Relaxed structures: Fm-3m CaTe(100) on Pnna GeAsSe(001)

5 cells of CaTe(100) on 2 of GeAsSe(001), with [031] along [100]; the film is strained by +1.3% and +1.3% in the plane and −0.2% along its normal. The learned potential PET-MAD placed the film on the substrate, for up to three pairs of terminations. DFT then relaxed up to 6 Å on each side of the interface, with the rest of the substrate held and the rest of the film rigid, and the same atoms of each slab alone.

The interface (32 As, 30 Ca, 32 Ge, 32 Se and 30 Te atoms), relaxed in r2SCAN+rVV10:
156
Lattice="10.1823 0 0 0 10.1889 0 0 0 53.76" pbc="T T F"
Se 4.739 1.583 6.758
Se 9.83 1.583 6.758
Se 2.9 8.609 6.755
Se 7.992 8.609 6.755
As 2.148 4.232 7.033
As 7.239 4.232 7.033
As 0.402 5.965 7.032
As 5.493 5.965 7.032
Ge 3.823 0 8.24
Ge 8.914 0 8.24
Ge 1.03 2.556 8.432
Ge 6.122 2.556 8.432
Ge 1.521 7.64 8.434
Ge 6.612 7.64 8.434
Ge 3.821 5.096 8.636
Ge 8.912 5.096 8.636
As 2.145 0.879 9.832
As 7.237 0.879 9.832
As 0.406 9.315 9.838
As 5.497 9.315 9.838
Se 4.718 3.491 10.111
Se 9.809 3.491 10.111
Se 2.925 6.698 10.111
Se 8.016 6.698 10.111
Se 2.181 3.502 12.735
Se 7.272 3.502 12.735
Se 0.365 6.687 12.735
Se 5.456 6.687 12.735
As 4.691 0.873 12.97
As 9.783 0.873 12.97
As 2.945 9.316 12.97
As 8.037 9.316 12.97
Ge 1.273 5.094 14.22
Ge 6.364 5.094 14.22
Ge 3.595 2.547 14.396
Ge 8.687 2.547 14.396
Ge 4.041 7.642 14.396
Ge 9.133 7.642 14.396
Ge 1.273 0 14.571
Ge 6.364 0 14.571
As 4.691 4.222 15.822
As 9.783 4.222 15.822
As 2.945 5.967 15.822
As 8.037 5.967 15.822
Se 2.181 1.592 16.057
Se 7.272 1.592 16.057
Se 0.365 8.597 16.057
Se 5.456 8.597 16.057
Se 4.726 1.592 18.656
Se 9.818 1.592 18.656
Se 2.91 8.597 18.656
Se 8.002 8.597 18.656
As 2.146 4.222 18.891
As 7.237 4.222 18.891
As 0.4 5.967 18.891
As 5.491 5.967 18.891
Ge 3.818 0 20.142
Ge 8.909 0 20.142
Ge 1.05 2.547 20.318
Ge 6.141 2.547 20.318
Ge 1.496 7.642 20.318
Ge 6.587 7.642 20.318
Ge 3.818 5.094 20.493
Ge 8.909 5.094 20.493
As 2.146 0.873 21.744
As 7.237 0.873 21.744
As 0.4 9.316 21.744
As 5.491 9.316 21.744
Se 4.726 3.502 21.979
Se 9.818 3.502 21.979
Se 2.91 6.687 21.979
Se 8.002 6.687 21.979
Se 7.174 3.546 24.507
Se 0.447 6.717 24.518
Se 2.269 3.48 24.617
As 9.736 0.815 24.729
Se 5.391 6.731 24.747
As 7.955 9.299 24.815
As 4.673 0.849 24.955
As 2.968 9.27 24.954
Ge 1.319 5.115 26.022
Ge 8.689 2.588 26.065
Ge 6.336 5.06 26.115
Ge 9.13 7.601 26.149
Ge 1.189 0 26.401
Ge 3.581 2.53 26.36
Ge 6.39 0.006 26.519
Ge 4.046 7.661 26.477
As 9.825 4.172 27.548
As 8.107 5.924 27.619
As 4.72 4.18 27.78
As 2.931 5.888 27.767
Se 7.433 1.641 27.864
Se 0.301 8.55 27.856
Se 2.091 1.526 27.957
Se 5.593 8.576 28.075
Te 3.892 2.105 31.124
Te 9.978 4.109 31.137
Te 5.896 6.122 31.071
Te 1.851 8.206 31.141
Te 7.955 10.183 31.149
Ca 0.836 1.053 31.223
Ca 6.923 3.053 31.231
Ca 2.848 5.165 31.225
Ca 8.951 7.162 31.222
Ca 4.89 9.219 31.185
Ca 7.941 0.018 34.302
Te 0.818 1.051 34.326
Ca 3.874 2.068 34.297
Te 6.928 3.085 34.327
Ca 9.981 4.104 34.309
Te 2.852 5.126 34.328
Ca 5.902 6.141 34.279
Te 8.959 7.152 34.325
Ca 1.838 8.185 34.301
Te 4.889 9.197 34.316
Te 7.944 0.029 37.474
Ca 0.816 1.048 37.474
Te 3.871 2.067 37.474
Ca 6.925 3.086 37.474
Te 9.98 4.104 37.474
Ca 2.852 5.123 37.474
Te 5.907 6.142 37.474
Ca 8.962 7.161 37.474
Te 1.834 8.18 37.474
Ca 4.889 9.199 37.474
Ca 7.944 0.029 40.647
Te 0.816 1.048 40.647
Ca 3.871 2.067 40.647
Te 6.925 3.086 40.647
Ca 9.98 4.104 40.647
Te 2.852 5.123 40.647
Ca 5.907 6.142 40.647
Te 8.962 7.161 40.647
Ca 1.834 8.18 40.647
Te 4.889 9.199 40.647
Te 7.95 0.027 43.79
Ca 0.827 1.045 43.839
Te 3.877 2.065 43.79
Ca 6.936 3.083 43.839
Te 9.986 4.102 43.79
Ca 2.863 5.12 43.839
Te 5.913 6.14 43.79
Ca 8.973 7.158 43.839
Te 1.84 8.178 43.79
Ca 4.9 9.196 43.839
Ca 7.95 0.034 46.87
Ca 3.877 2.071 46.87
Ca 9.987 4.109 46.87
Ca 5.914 6.147 46.87
Ca 1.841 8.185 46.87
Te 0.821 1.054 47.029
Te 6.931 3.092 47.029
Te 2.858 5.13 47.029
Te 8.967 7.167 47.029
Te 4.894 9.205 47.029

The strained slab of Fm-3m CaTe(100) alone (30 Ca and 30 Te atoms), relaxed in r2SCAN+rVV10:
60
Lattice="10.1823 0 0 0 10.1889 0 0 0 30.24" pbc="T T F"
Te 7.948 0.011 7.154
Te 3.875 2.047 7.153
Te 9.985 4.085 7.154
Te 5.912 6.125 7.153
Te 1.84 8.16 7.154
Ca 0.825 1.026 7.313
Ca 6.93 3.062 7.313
Ca 2.858 5.104 7.314
Ca 8.966 7.14 7.313
Ca 4.896 9.179 7.313
Ca 7.95 0.009 10.339
Ca 3.876 2.048 10.338
Ca 9.987 4.085 10.338
Ca 5.915 6.122 10.338
Ca 1.841 8.16 10.338
Te 0.821 1.03 10.389
Te 6.93 3.068 10.39
Te 2.857 5.107 10.39
Te 8.966 7.144 10.39
Te 4.893 9.182 10.389
Te 7.95 0.01 13.532
Ca 0.822 1.029 13.532
Te 3.877 2.047 13.532
Ca 6.931 3.066 13.532
Te 9.986 4.085 13.532
Ca 2.858 5.104 13.532
Te 5.913 6.123 13.532
Ca 8.968 7.142 13.532
Te 1.84 8.161 13.532
Ca 4.895 9.18 13.532
Ca 7.95 0.01 16.704
Te 0.822 1.029 16.704
Ca 3.877 2.047 16.704
Te 6.931 3.066 16.704
Ca 9.986 4.085 16.704
Te 2.858 5.104 16.704
Ca 5.913 6.123 16.704
Te 8.968 7.142 16.704
Ca 1.84 8.161 16.704
Te 4.895 9.18 16.704
Te 7.956 0.008 19.847
Te 3.883 2.046 19.847
Te 9.992 4.083 19.847
Te 5.919 6.121 19.847
Te 1.847 8.159 19.847
Ca 0.833 1.026 19.897
Ca 6.943 3.063 19.897
Ca 2.87 5.101 19.897
Ca 8.979 7.139 19.897
Ca 4.906 9.177 19.897
Ca 7.957 0.014 22.927
Ca 3.884 2.052 22.927
Ca 9.993 4.09 22.927
Ca 5.92 6.128 22.927
Ca 1.847 8.165 22.927
Te 0.827 1.035 23.087
Te 6.937 3.073 23.087
Te 2.864 5.11 23.087
Te 8.973 7.148 23.087
Te 4.9 9.186 23.087
